Relaxed surfaces of Tl5Pd19 (P4/mmm)

Miller indices refer to the conventional cell with roughly a = 4.1 Å, c = 23.2 Å. A slab's termination, or an adsorbate's site, needn't be the most stable one. Unless it was free, the lattice is the bulk crystal's, which may come from another functional.

A (116) slab (76 Pd and 20 Tl atoms), relaxed in RPBE:
96
Lattice="5.9226 0 0 0 29.5438 0 0 0 21.6294" pbc="T T F"
Tl 2.961 2.728 7.047
Tl 0 22.323 6.997
Tl 0 27.279 7.011
Tl 2.961 12.42 7.104
Tl 0 17.383 7.1
Pd 1.492 24.79 7.244
Pd 4.43 24.79 7.244
Pd 1.497 0.22 7.285
Pd 4.425 0.22 7.285
Pd 0 2.753 7.336
Pd 1.495 19.879 7.286
Pd 4.428 19.879 7.286
Pd 2.961 22.356 7.279
Pd 2.961 27.301 7.287
Pd 1.463 5.181 7.397
Pd 4.46 5.181 7.397
Pd 2.961 7.544 7.419
Pd 0 7.557 7.426
Pd 1.499 9.937 7.378
Pd 4.424 9.937 7.378
Pd 0 12.447 7.4
Pd 1.471 14.912 7.388
Pd 4.452 14.912 7.388
Pd 2.961 17.431 7.352
Tl 0 0.988 9.597
Pd 2.961 0.993 9.581
Pd 1.506 3.453 9.634
Pd 4.417 3.453 9.634
Pd 1.472 18.153 9.644
Pd 4.451 18.153 9.644
Pd 0 20.626 9.588
Tl 2.961 20.615 9.639
Pd 1.468 23.06 9.573
Pd 4.454 23.06 9.573
Tl 2.961 25.548 9.592
Pd 0 25.561 9.558
Pd 1.458 28.027 9.587
Pd 4.465 28.027 9.587
Pd 0 5.827 9.713
Pd 2.961 5.85 9.676
Pd 1.481 8.223 9.71
Pd 4.441 8.223 9.71
Tl 0 10.693 9.686
Pd 2.961 10.715 9.686
Pd 1.505 13.185 9.693
Pd 4.418 13.185 9.693
Pd 0 15.69 9.682
Tl 2.961 15.688 9.704
Pd 1.48 1.73 11.92
Pd 4.442 1.73 11.92
Pd 2.961 4.126 11.916
Tl 0 23.809 11.925
Pd 2.961 23.807 11.947
Pd 1.456 26.312 11.936
Pd 4.466 26.312 11.936
Pd 0 28.782 11.944
Tl 2.961 28.804 11.943
Pd 0 4.104 11.954
Pd 1.455 6.5 11.996
Pd 4.467 6.5 11.996
Pd 0 8.96 12.048
Tl 2.961 8.965 12.033
Pd 1.503 11.47 12.042
Pd 4.419 11.47 12.042
Tl 0 13.949 12.037
Tl 0 18.882 11.991
Pd 2.961 18.871 12.041
Pd 1.489 21.344 11.985
Pd 4.433 21.344 11.985
Pd 2.961 13.936 12.071
Pd 1.493 16.437 12.057
Pd 4.43 16.437 12.057
Pd 0 2.409 14.21
Pd 2.961 2.396 14.203
Pd 1.499 4.773 14.233
Pd 4.424 4.773 14.233
Pd 1.491 24.586 14.241
Pd 4.432 24.586 14.241
Pd 2.961 27.05 14.23
Pd 1.462 0.017 14.251
Pd 4.46 0.017 14.251
Pd 2.961 7.2 14.293
Pd 1.464 9.734 14.345
Pd 4.458 9.734 14.345
Pd 0 12.197 14.343
Pd 1.466 19.618 14.343
Pd 4.456 19.618 14.343
Pd 0 22.066 14.277
Pd 1.469 14.707 14.385
Pd 4.454 14.707 14.385
Pd 0 17.141 14.351
Tl 2.961 22.114 14.529
Tl 0 27.077 14.526
Tl 0 7.226 14.582
Tl 2.961 12.219 14.618
Tl 2.961 17.174 14.632

A (116) slab with H added as an adsorbate (1 H, 76 Pd and 20 Tl atoms), relaxed in RPBE with the first 48 atoms held:
97
Lattice="5.9226 0 0 0 29.5438 0 0 0 21.6294" pbc="T T F"
Tl 0 22.323 5.747
Tl 2.961 2.728 5.797
Tl 0 27.279 5.761
Tl 2.961 12.42 5.854
Tl 0 17.383 5.85
Pd 1.497 0.22 6.035
Pd 4.425 0.22 6.035
Pd 1.495 19.879 6.036
Pd 4.428 19.879 6.036
Pd 2.961 22.356 6.029
Pd 1.492 24.79 5.994
Pd 4.43 24.79 5.994
Pd 2.961 27.301 6.037
Pd 0 2.753 6.086
Pd 1.463 5.181 6.147
Pd 4.46 5.181 6.147
Pd 1.499 9.937 6.128
Pd 4.424 9.937 6.128
Pd 0 12.447 6.15
Pd 1.471 14.912 6.138
Pd 4.452 14.912 6.138
Pd 2.961 17.431 6.102
Pd 2.961 7.544 6.169
Pd 0 7.557 6.176
Tl 0 0.988 8.347
Pd 2.961 0.993 8.331
Pd 0 20.626 8.338
Pd 1.468 23.06 8.323
Pd 4.454 23.06 8.323
Tl 2.961 25.548 8.342
Pd 0 25.561 8.308
Pd 1.458 28.027 8.337
Pd 4.465 28.027 8.337
Pd 1.506 3.453 8.384
Pd 4.417 3.453 8.384
Pd 2.961 5.85 8.426
Tl 0 10.693 8.436
Pd 2.961 10.715 8.436
Pd 1.505 13.185 8.443
Pd 4.418 13.185 8.443
Pd 0 15.69 8.432
Pd 1.472 18.153 8.394
Pd 4.451 18.153 8.394
Tl 2.961 20.615 8.389
Pd 0 5.827 8.463
Pd 1.481 8.223 8.46
Pd 4.441 8.223 8.46
Tl 2.961 15.688 8.454
Pd 1.478 1.723 10.67
Pd 4.445 1.723 10.67
Pd 0 4.096 10.715
Pd 2.961 4.121 10.672
Tl 0 18.883 10.74
Pd 1.492 21.342 10.737
Pd 4.431 21.342 10.737
Tl 0 23.802 10.675
Pd 2.961 23.803 10.697
Pd 1.455 26.304 10.686
Pd 4.467 26.304 10.686
Pd 0 28.772 10.692
Tl 2.961 28.794 10.69
Pd 1.457 6.498 10.754
Pd 4.465 6.498 10.754
Pd 0 8.961 10.797
Tl 2.961 8.965 10.785
Pd 1.504 11.475 10.788
Pd 4.419 11.475 10.788
Pd 2.961 13.94 10.823
Tl 0 13.955 10.785
Pd 1.494 16.441 10.807
Pd 4.429 16.441 10.807
Pd 2.961 18.87 10.791
Pd 0 2.378 12.965
Pd 2.961 2.361 12.953
Pd 1.48 4.756 13.013
Pd 4.442 4.756 13.013
Pd 0 22.055 13.029
Pd 1.49 24.569 12.991
Pd 4.433 24.569 12.991
Pd 2.961 27.029 12.98
Pd 1.466 29.53 12.998
Pd 4.457 29.53 12.998
Pd 2.961 7.228 13.093
Pd 1.464 9.752 13.089
Pd 4.459 9.752 13.089
Pd 0 12.213 13.09
Pd 1.468 14.712 13.136
Pd 4.455 14.712 13.136
Pd 0 17.14 13.1
Pd 1.465 19.612 13.094
Pd 4.457 19.612 13.094
Tl 0 7.247 13.317
Tl 2.961 22.102 13.297
Tl 0 27.055 13.281
Tl 2.961 12.227 13.362
Tl 2.961 17.173 13.393
H 2.961 5.474 13.726

A (116) slab with H added as an adsorbate (1 H, 76 Pd and 20 Tl atoms), relaxed in RPBE with the first 48 atoms held:
97
Lattice="5.9226 0 0 0 29.5438 0 0 0 21.6294" pbc="T T F"
Tl 0 22.323 5.747
Tl 2.961 2.728 5.797
Tl 0 27.279 5.761
Tl 2.961 12.42 5.854
Tl 0 17.383 5.85
Pd 1.497 0.22 6.035
Pd 4.425 0.22 6.035
Pd 1.495 19.879 6.036
Pd 4.428 19.879 6.036
Pd 2.961 22.356 6.029
Pd 1.492 24.79 5.994
Pd 4.43 24.79 5.994
Pd 2.961 27.301 6.037
Pd 0 2.753 6.086
Pd 1.463 5.181 6.147
Pd 4.46 5.181 6.147
Pd 1.499 9.937 6.128
Pd 4.424 9.937 6.128
Pd 0 12.447 6.15
Pd 1.471 14.912 6.138
Pd 4.452 14.912 6.138
Pd 2.961 17.431 6.102
Pd 2.961 7.544 6.169
Pd 0 7.557 6.176
Tl 0 0.988 8.347
Pd 2.961 0.993 8.331
Pd 0 20.626 8.338
Pd 1.468 23.06 8.323
Pd 4.454 23.06 8.323
Tl 2.961 25.548 8.342
Pd 0 25.561 8.308
Pd 1.458 28.027 8.337
Pd 4.465 28.027 8.337
Pd 1.506 3.453 8.384
Pd 4.417 3.453 8.384
Pd 2.961 5.85 8.426
Tl 0 10.693 8.436
Pd 2.961 10.715 8.436
Pd 1.505 13.185 8.443
Pd 4.418 13.185 8.443
Pd 0 15.69 8.432
Pd 1.472 18.153 8.394
Pd 4.451 18.153 8.394
Tl 2.961 20.615 8.389
Pd 0 5.827 8.463
Pd 1.481 8.223 8.46
Pd 4.441 8.223 8.46
Tl 2.961 15.688 8.454
Pd 1.489 1.729 10.681
Pd 4.444 1.73 10.68
Pd 0 4.095 10.711
Pd 2.964 4.123 10.668
Pd 1.452 6.496 10.741
Pd 4.471 6.495 10.747
Tl 0 18.877 10.741
Pd 1.492 21.337 10.736
Pd 4.432 21.337 10.737
Tl 0.001 23.797 10.673
Pd 2.962 23.802 10.696
Pd 1.454 26.305 10.685
Pd 4.469 26.304 10.684
Pd 0.006 28.775 10.693
Tl 2.965 28.798 10.689
Pd 0.001 8.957 10.8
Tl 2.963 8.962 10.783
Pd 1.505 11.466 10.792
Pd 4.421 11.466 10.792
Tl 0.001 13.946 10.785
Pd 2.963 13.93 10.823
Pd 1.494 16.433 10.808
Pd 4.429 16.433 10.807
Pd 2.962 18.864 10.791
Pd 2.97 2.389 12.996
Pd 5.92 2.397 13.011
Pd 1.501 4.789 12.972
Pd 4.425 4.767 12.98
Pd 2.966 7.205 13.038
Pd 0.002 22.046 13.028
Pd 1.49 24.559 12.99
Pd 4.435 24.558 12.988
Pd 2.957 27.018 12.971
Pd 1.486 29.502 13.042
Pd 4.465 29.52 12.993
Pd 1.467 9.731 13.096
Pd 4.458 9.731 13.096
Pd 0.002 12.19 13.093
Pd 1.469 14.697 13.134
Pd 4.457 14.697 13.134
Pd 0.001 17.128 13.101
Pd 1.466 19.602 13.094
Pd 4.459 19.602 13.095
Tl 0.001 7.229 13.336
Tl 2.961 22.093 13.294
Tl 5.914 27.04 13.277
Tl 2.964 12.211 13.369
Tl 2.962 17.162 13.391
H 1.477 1.679 13.728

A (116) slab with H added as an adsorbate (1 H, 76 Pd and 20 Tl atoms), relaxed in RPBE with the first 48 atoms held:
97
Lattice="5.9226 0 0 0 29.5438 0 0 0 21.6294" pbc="T T F"
Tl 0 22.323 5.747
Tl 2.961 2.728 5.797
Tl 0 27.279 5.761
Tl 2.961 12.42 5.854
Tl 0 17.383 5.85
Pd 1.497 0.22 6.035
Pd 4.425 0.22 6.035
Pd 1.495 19.879 6.036
Pd 4.428 19.879 6.036
Pd 2.961 22.356 6.029
Pd 1.492 24.79 5.994
Pd 4.43 24.79 5.994
Pd 2.961 27.301 6.037
Pd 0 2.753 6.086
Pd 1.463 5.181 6.147
Pd 4.46 5.181 6.147
Pd 1.499 9.937 6.128
Pd 4.424 9.937 6.128
Pd 0 12.447 6.15
Pd 1.471 14.912 6.138
Pd 4.452 14.912 6.138
Pd 2.961 17.431 6.102
Pd 2.961 7.544 6.169
Pd 0 7.557 6.176
Tl 0 0.988 8.347
Pd 2.961 0.993 8.331
Pd 0 20.626 8.338
Pd 1.468 23.06 8.323
Pd 4.454 23.06 8.323
Tl 2.961 25.548 8.342
Pd 0 25.561 8.308
Pd 1.458 28.027 8.337
Pd 4.465 28.027 8.337
Pd 1.506 3.453 8.384
Pd 4.417 3.453 8.384
Pd 2.961 5.85 8.426
Tl 0 10.693 8.436
Pd 2.961 10.715 8.436
Pd 1.505 13.185 8.443
Pd 4.418 13.185 8.443
Pd 0 15.69 8.432
Pd 1.472 18.153 8.394
Pd 4.451 18.153 8.394
Tl 2.961 20.615 8.389
Pd 0 5.827 8.463
Pd 1.481 8.223 8.46
Pd 4.441 8.223 8.46
Tl 2.961 15.688 8.454
Pd 1.481 1.717 10.68
Pd 4.442 1.717 10.68
Pd 0 4.087 10.707
Pd 2.961 4.117 10.666
Pd 1.454 6.493 10.745
Pd 4.469 6.493 10.745
Tl 0 18.878 10.74
Pd 1.491 21.338 10.736
Pd 4.432 21.338 10.736
Tl 0 23.806 10.673
Pd 2.961 23.801 10.694
Pd 1.46 26.309 10.692
Pd 4.463 26.309 10.692
Pd 0 28.785 10.713
Tl 2.961 28.795 10.709
Pd 0 8.956 10.798
Tl 2.961 8.958 10.785
Pd 1.504 11.465 10.792
Pd 4.419 11.465 10.792
Tl 0 13.945 10.786
Pd 2.961 13.93 10.822
Pd 1.493 16.433 10.808
Pd 4.429 16.433 10.808
Pd 2.961 18.863 10.791
Pd 0 2.382 12.965
Pd 2.961 2.411 12.954
Pd 1.492 4.771 12.984
Pd 4.43 4.771 12.984
Pd 2.961 7.193 13.042
Pd 0 22.051 13.025
Pd 1.496 24.572 12.983
Pd 4.427 24.572 12.983
Pd 1.476 0.016 13.085
Pd 4.446 0.016 13.085
Pd 1.467 9.726 13.096
Pd 4.456 9.726 13.096
Pd 0 12.185 13.095
Pd 1.467 14.696 13.134
Pd 4.456 14.696 13.134
Pd 0 17.13 13.101
Pd 1.466 19.604 13.094
Pd 4.456 19.604 13.094
Pd 2.961 27.052 13.057
Tl 0 7.225 13.335
Tl 2.961 22.1 13.29
Tl 0 27.061 13.277
Tl 2.961 12.21 13.368
Tl 2.961 17.161 13.39
H 2.961 28.758 13.781

A (116) slab with H added as an adsorbate (1 H, 76 Pd and 20 Tl atoms), relaxed in RPBE with the first 48 atoms held:
97
Lattice="5.9226 0 0 0 29.5438 0 0 0 21.6294" pbc="T T F"
Tl 0 22.323 5.747
Tl 2.961 2.728 5.797
Tl 0 27.279 5.761
Tl 2.961 12.42 5.854
Tl 0 17.383 5.85
Pd 1.497 0.22 6.035
Pd 4.425 0.22 6.035
Pd 1.495 19.879 6.036
Pd 4.428 19.879 6.036
Pd 2.961 22.356 6.029
Pd 1.492 24.79 5.994
Pd 4.43 24.79 5.994
Pd 2.961 27.301 6.037
Pd 0 2.753 6.086
Pd 1.463 5.181 6.147
Pd 4.46 5.181 6.147
Pd 1.499 9.937 6.128
Pd 4.424 9.937 6.128
Pd 0 12.447 6.15
Pd 1.471 14.912 6.138
Pd 4.452 14.912 6.138
Pd 2.961 17.431 6.102
Pd 2.961 7.544 6.169
Pd 0 7.557 6.176
Tl 0 0.988 8.347
Pd 2.961 0.993 8.331
Pd 0 20.626 8.338
Pd 1.468 23.06 8.323
Pd 4.454 23.06 8.323
Tl 2.961 25.548 8.342
Pd 0 25.561 8.308
Pd 1.458 28.027 8.337
Pd 4.465 28.027 8.337
Pd 1.506 3.453 8.384
Pd 4.417 3.453 8.384
Pd 2.961 5.85 8.426
Tl 0 10.693 8.436
Pd 2.961 10.715 8.436
Pd 1.505 13.185 8.443
Pd 4.418 13.185 8.443
Pd 0 15.69 8.432
Pd 1.472 18.153 8.394
Pd 4.451 18.153 8.394
Tl 2.961 20.615 8.389
Pd 0 5.827 8.463
Pd 1.481 8.223 8.46
Pd 4.441 8.223 8.46
Tl 2.961 15.688 8.454
Pd 1.48 1.731 10.686
Pd 4.443 1.731 10.686
Pd 0 4.1 10.705
Pd 2.961 4.118 10.682
Pd 1.455 6.497 10.744
Pd 4.467 6.497 10.744
Tl 0 18.882 10.741
Pd 1.491 21.342 10.735
Pd 4.432 21.342 10.735
Tl 0 23.806 10.675
Pd 2.961 23.806 10.695
Pd 1.456 26.312 10.686
Pd 4.467 26.312 10.686
Pd 0 28.778 10.705
Tl 2.961 28.803 10.704
Pd 0 8.959 10.799
Tl 2.961 8.964 10.784
Pd 1.503 11.47 10.792
Pd 4.419 11.47 10.792
Tl 0 13.95 10.785
Pd 2.961 13.934 10.822
Pd 1.494 16.437 10.807
Pd 4.429 16.437 10.807
Pd 2.961 18.868 10.79
Pd 1.453 0.013 13.041
Pd 4.47 0.013 13.041
Pd 0 2.436 12.99
Pd 2.961 2.422 13.003
Pd 1.486 4.79 12.986
Pd 4.437 4.79 12.986
Pd 2.961 7.205 13.041
Pd 0 22.057 13.026
Pd 1.492 24.573 12.989
Pd 4.431 24.573 12.989
Pd 2.961 27.034 12.984
Pd 1.467 9.739 13.096
Pd 4.456 9.739 13.096
Pd 0 12.198 13.093
Pd 1.468 14.704 13.134
Pd 4.455 14.704 13.134
Pd 0 17.136 13.099
Pd 1.466 19.611 13.094
Pd 4.457 19.611 13.094
Tl 0 7.245 13.341
Tl 2.961 22.103 13.293
Tl 0 27.057 13.273
Tl 2.961 12.219 13.366
Tl 2.961 17.169 13.39
H 2.961 0.791 13.761

A (116) slab with OH added as an adsorbate (1 H, 1 O, 76 Pd and 20 Tl atoms), relaxed in RPBE with the first 48 atoms held:
98
Lattice="5.9226 0 0 0 29.5438 0 0 0 21.6294" pbc="T T F"
Tl 0 22.323 5.747
Tl 2.961 2.728 5.797
Tl 0 27.279 5.761
Tl 2.961 12.42 5.854
Tl 0 17.383 5.85
Pd 1.497 0.22 6.035
Pd 4.425 0.22 6.035
Pd 1.495 19.879 6.036
Pd 4.428 19.879 6.036
Pd 2.961 22.356 6.029
Pd 1.492 24.79 5.994
Pd 4.43 24.79 5.994
Pd 2.961 27.301 6.037
Pd 0 2.753 6.086
Pd 1.463 5.181 6.147
Pd 4.46 5.181 6.147
Pd 1.499 9.937 6.128
Pd 4.424 9.937 6.128
Pd 0 12.447 6.15
Pd 1.471 14.912 6.138
Pd 4.452 14.912 6.138
Pd 2.961 17.431 6.102
Pd 2.961 7.544 6.169
Pd 0 7.557 6.176
Tl 0 0.988 8.347
Pd 2.961 0.993 8.331
Pd 0 20.626 8.338
Pd 1.468 23.06 8.323
Pd 4.454 23.06 8.323
Tl 2.961 25.548 8.342
Pd 0 25.561 8.308
Pd 1.458 28.027 8.337
Pd 4.465 28.027 8.337
Pd 1.506 3.453 8.384
Pd 4.417 3.453 8.384
Pd 2.961 5.85 8.426
Tl 0 10.693 8.436
Pd 2.961 10.715 8.436
Pd 1.505 13.185 8.443
Pd 4.418 13.185 8.443
Pd 0 15.69 8.432
Pd 1.472 18.153 8.394
Pd 4.451 18.153 8.394
Tl 2.961 20.615 8.389
Pd 0 5.827 8.463
Pd 1.481 8.223 8.46
Pd 4.441 8.223 8.46
Tl 2.961 15.688 8.454
Pd 1.469 1.717 10.657
Pd 4.454 1.717 10.657
Pd 2.961 4.118 10.67
Pd 1.457 6.488 10.742
Pd 4.465 6.488 10.742
Tl 0 18.879 10.739
Pd 1.491 21.337 10.737
Pd 4.431 21.337 10.737
Tl 0 23.795 10.674
Pd 2.961 23.797 10.696
Pd 1.456 26.296 10.686
Pd 4.466 26.296 10.686
Pd 0 28.759 10.686
Tl 2.961 28.789 10.686
Pd 0 4.122 10.822
Pd 0 8.961 10.791
Tl 2.961 8.971 10.773
Pd 1.503 11.476 10.788
Pd 4.42 11.476 10.788
Pd 2.961 13.937 10.823
Tl 0 13.954 10.785
Pd 1.494 16.438 10.808
Pd 4.429 16.438 10.808
Pd 2.961 18.865 10.79
Pd 2.961 2.286 12.91
Pd 0 2.309 12.969
Pd 2.961 7.256 13.005
Pd 0 22.04 13.031
Pd 1.49 24.546 12.992
Pd 4.433 24.546 12.992
Pd 2.961 26.999 12.979
Pd 1.462 29.484 12.994
Pd 4.46 29.484 12.994
Pd 1.483 4.702 13.06
Pd 4.44 4.702 13.06
Pd 1.461 9.751 13.087
Pd 4.462 9.751 13.087
Pd 0 12.201 13.091
Pd 1.467 14.704 13.135
Pd 4.455 14.704 13.135
Pd 0 17.13 13.102
Pd 1.465 19.6 13.095
Pd 4.458 19.6 13.095
Tl 0 7.226 13.271
Tl 2.961 22.085 13.298
Tl 0 27.02 13.282
Tl 2.961 12.223 13.367
Tl 2.961 17.164 13.396
O 2.961 4.844 14.647
H 2.961 3.976 15.094

A (116) slab with OH added as an adsorbate (1 H, 1 O, 76 Pd and 20 Tl atoms), relaxed in RPBE with the first 48 atoms held:
98
Lattice="5.9226 0 0 0 29.5438 0 0 0 21.6294" pbc="T T F"
Tl 0 22.323 5.747
Tl 2.961 2.728 5.797
Tl 0 27.279 5.761
Tl 2.961 12.42 5.854
Tl 0 17.383 5.85
Pd 1.497 0.22 6.035
Pd 4.425 0.22 6.035
Pd 1.495 19.879 6.036
Pd 4.428 19.879 6.036
Pd 2.961 22.356 6.029
Pd 1.492 24.79 5.994
Pd 4.43 24.79 5.994
Pd 2.961 27.301 6.037
Pd 0 2.753 6.086
Pd 1.463 5.181 6.147
Pd 4.46 5.181 6.147
Pd 1.499 9.937 6.128
Pd 4.424 9.937 6.128
Pd 0 12.447 6.15
Pd 1.471 14.912 6.138
Pd 4.452 14.912 6.138
Pd 2.961 17.431 6.102
Pd 2.961 7.544 6.169
Pd 0 7.557 6.176
Tl 0 0.988 8.347
Pd 2.961 0.993 8.331
Pd 0 20.626 8.338
Pd 1.468 23.06 8.323
Pd 4.454 23.06 8.323
Tl 2.961 25.548 8.342
Pd 0 25.561 8.308
Pd 1.458 28.027 8.337
Pd 4.465 28.027 8.337
Pd 1.506 3.453 8.384
Pd 4.417 3.453 8.384
Pd 2.961 5.85 8.426
Tl 0 10.693 8.436
Pd 2.961 10.715 8.436
Pd 1.505 13.185 8.443
Pd 4.418 13.185 8.443
Pd 0 15.69 8.432
Pd 1.472 18.153 8.394
Pd 4.451 18.153 8.394
Tl 2.961 20.615 8.389
Pd 0 5.827 8.463
Pd 1.481 8.223 8.46
Pd 4.441 8.223 8.46
Tl 2.961 15.688 8.454
Pd 1.475 1.712 10.668
Pd 4.447 1.712 10.668
Pd 0 4.106 10.691
Pd 2.961 4.1 10.71
Pd 1.458 6.505 10.74
Pd 4.464 6.505 10.74
Tl 0 18.882 10.74
Pd 1.492 21.34 10.738
Pd 4.431 21.34 10.738
Tl 0 23.796 10.671
Pd 2.961 23.806 10.697
Pd 1.452 26.302 10.68
Pd 4.471 26.302 10.68
Tl 2.961 28.791 10.698
Pd 0 8.964 10.799
Tl 2.961 8.973 10.78
Pd 1.503 11.474 10.791
Pd 4.419 11.474 10.791
Pd 2.961 13.937 10.823
Tl 0 13.953 10.785
Pd 1.494 16.439 10.807
Pd 4.429 16.439 10.807
Pd 2.961 18.868 10.792
Pd 0 28.766 10.752
Pd 0 2.445 12.929
Pd 2.961 2.497 12.971
Pd 1.476 4.833 12.985
Pd 4.447 4.833 12.985
Pd 2.961 7.233 13.04
Pd 0 22.046 13.032
Pd 1.488 24.552 12.986
Pd 4.434 24.552 12.986
Pd 2.961 27.002 12.958
Pd 1.415 29.513 13.023
Pd 4.508 29.513 13.023
Pd 1.467 9.751 13.097
Pd 4.456 9.751 13.097
Pd 0 12.206 13.093
Pd 1.467 14.708 13.136
Pd 4.456 14.708 13.136
Pd 0 17.135 13.101
Pd 1.465 19.604 13.096
Pd 4.458 19.604 13.096
Tl 0 7.269 13.347
Tl 2.961 22.091 13.297
Tl 0 27.028 13.299
Tl 2.961 12.226 13.367
Tl 2.961 17.168 13.395
O 2.961 0.808 14.387
H 2.961 0.957 15.346

A (116) slab with OH added as an adsorbate (1 H, 1 O, 76 Pd and 20 Tl atoms), relaxed in RPBE with the first 48 atoms held:
98
Lattice="5.9226 0 0 0 29.5438 0 0 0 21.6294" pbc="T T F"
Tl 0 22.323 5.747
Tl 2.961 2.728 5.797
Tl 0 27.279 5.761
Tl 2.961 12.42 5.854
Tl 0 17.383 5.85
Pd 1.497 0.22 6.035
Pd 4.425 0.22 6.035
Pd 1.495 19.879 6.036
Pd 4.428 19.879 6.036
Pd 2.961 22.356 6.029
Pd 1.492 24.79 5.994
Pd 4.43 24.79 5.994
Pd 2.961 27.301 6.037
Pd 0 2.753 6.086
Pd 1.463 5.181 6.147
Pd 4.46 5.181 6.147
Pd 1.499 9.937 6.128
Pd 4.424 9.937 6.128
Pd 0 12.447 6.15
Pd 1.471 14.912 6.138
Pd 4.452 14.912 6.138
Pd 2.961 17.431 6.102
Pd 2.961 7.544 6.169
Pd 0 7.557 6.176
Tl 0 0.988 8.347
Pd 2.961 0.993 8.331
Pd 0 20.626 8.338
Pd 1.468 23.06 8.323
Pd 4.454 23.06 8.323
Tl 2.961 25.548 8.342
Pd 0 25.561 8.308
Pd 1.458 28.027 8.337
Pd 4.465 28.027 8.337
Pd 1.506 3.453 8.384
Pd 4.417 3.453 8.384
Pd 2.961 5.85 8.426
Tl 0 10.693 8.436
Pd 2.961 10.715 8.436
Pd 1.505 13.185 8.443
Pd 4.418 13.185 8.443
Pd 0 15.69 8.432
Pd 1.472 18.153 8.394
Pd 4.451 18.153 8.394
Tl 2.961 20.615 8.389
Pd 0 5.827 8.463
Pd 1.481 8.223 8.46
Pd 4.441 8.223 8.46
Tl 2.961 15.688 8.454
Pd 1.47 1.715 10.658
Pd 4.452 1.715 10.658
Pd 2.961 4.118 10.668
Pd 1.458 6.488 10.744
Pd 4.465 6.488 10.744
Tl 0 18.879 10.739
Pd 1.491 21.336 10.738
Pd 4.431 21.336 10.738
Tl 0 23.794 10.674
Pd 2.961 23.796 10.696
Pd 1.456 26.295 10.686
Pd 4.467 26.295 10.686
Pd 0 28.758 10.685
Tl 2.961 28.787 10.686
Pd 0 4.121 10.812
Pd 0 8.961 10.793
Tl 2.961 8.974 10.771
Pd 1.502 11.477 10.789
Pd 4.42 11.477 10.789
Pd 2.961 13.938 10.823
Tl 0 13.954 10.785
Pd 1.494 16.438 10.808
Pd 4.429 16.438 10.808
Pd 2.961 18.865 10.791
Pd 2.961 2.284 12.909
Pd 0 2.312 12.959
Pd 2.961 7.256 13.008
Pd 0 22.038 13.032
Pd 1.49 24.544 12.993
Pd 4.433 24.544 12.993
Pd 2.961 26.996 12.98
Pd 1.46 29.48 12.992
Pd 4.462 29.48 12.992
Pd 1.478 4.713 13.056
Pd 4.444 4.713 13.056
Pd 1.463 9.75 13.088
Pd 4.46 9.75 13.088
Pd 0 12.2 13.094
Pd 1.467 14.703 13.136
Pd 4.455 14.703 13.136
Pd 0 17.129 13.102
Pd 1.465 19.598 13.095
Pd 4.458 19.598 13.095
Tl 0 7.232 13.269
Tl 2.961 22.083 13.298
Tl 0 27.018 13.285
Tl 2.961 12.222 13.368
Tl 2.961 17.163 13.395
O 2.961 4.632 14.633
H 2.961 5.473 15.125
